Relaxed point defects in Al17Li17As4S20Se8 (P-42m)

Each is one defect in a periodic cell, named by the atoms that it adds and removes. Nearby atoms may have rearranged, and its site needn't be the most stable one. Unless it was free, the lattice is the bulk crystal's, which may come from another functional.

One Al vacancy (Al16As4Li17S20Se8, net moment 3 μB), relaxed in r2SCAN:
65
Lattice="11.0425 0 0 0 11.0425 0 11.0425 11.0425 11.158" pbc="T T T"
Li 5.518 0 0
Al 5.516 5.521 0
Li 11.041 5.521 0
Al 8.257 2.783 0.094
Al 2.781 8.26 0.095
S 4.159 4.165 1.231
S 6.876 6.877 1.23
As 1.411 1.413 1.402
S 6.975 1.427 1.368
S 9.617 4.062 1.366
S 1.422 6.98 1.367
S 4.062 9.616 1.369
As 9.627 9.63 1.401
Al 10.873 2.746 2.731
Al 11.209 8.297 2.729
Al 2.743 10.872 2.73
Al 8.295 11.213 2.728
Li 5.522 5.519 2.824
Li 8.306 5.459 2.796
Li 13.778 5.586 2.801
Li 5.464 8.306 2.799
Li 5.573 13.78 2.798
S 12.448 9.633 4.05
S 9.633 12.451 4.049
Se 9.772 6.964 4.134
Se 6.963 9.777 4.135
Se 15.116 12.31 4.136
Se 12.309 15.122 4.135
S 6.794 4.247 4.206
S 4.251 6.793 4.209
Li 13.856 8.226 5.442
Li 8.229 13.854 5.443
Al 5.525 5.521 5.579
Al 11.039 5.521 5.579
Li 11.04 11.042 5.579
Al 16.56 11.042 5.579
Li 8.229 8.23 5.715
Li 13.856 13.859 5.716
S 15.293 15.292 6.949
Se 12.309 6.963 7.023
Se 15.116 9.775 7.022
Se 6.963 12.308 7.023
Se 9.772 15.121 7.024
S 17.836 17.838 6.952
S 9.633 9.634 7.109
S 12.448 12.452 7.108
Li 16.564 16.566 8.334
Li 16.616 8.305 8.36
Al 19.337 10.872 8.43
Al 13.786 11.213 8.428
Al 11.209 13.788 8.428
Li 16.506 13.779 8.359
Li 13.778 16.499 8.357
Li 8.306 16.626 8.362
Al 10.873 19.339 8.427
S 15.105 12.469 9.789
As 20.669 12.455 9.757
S 12.464 15.105 9.791
S 20.659 18.022 9.792
As 12.454 20.672 9.756
S 18.017 20.658 9.79
S 17.918 15.208 9.928
S 15.202 17.92 9.927
Al 13.823 13.825 11.063
Al 19.299 19.302 11.063
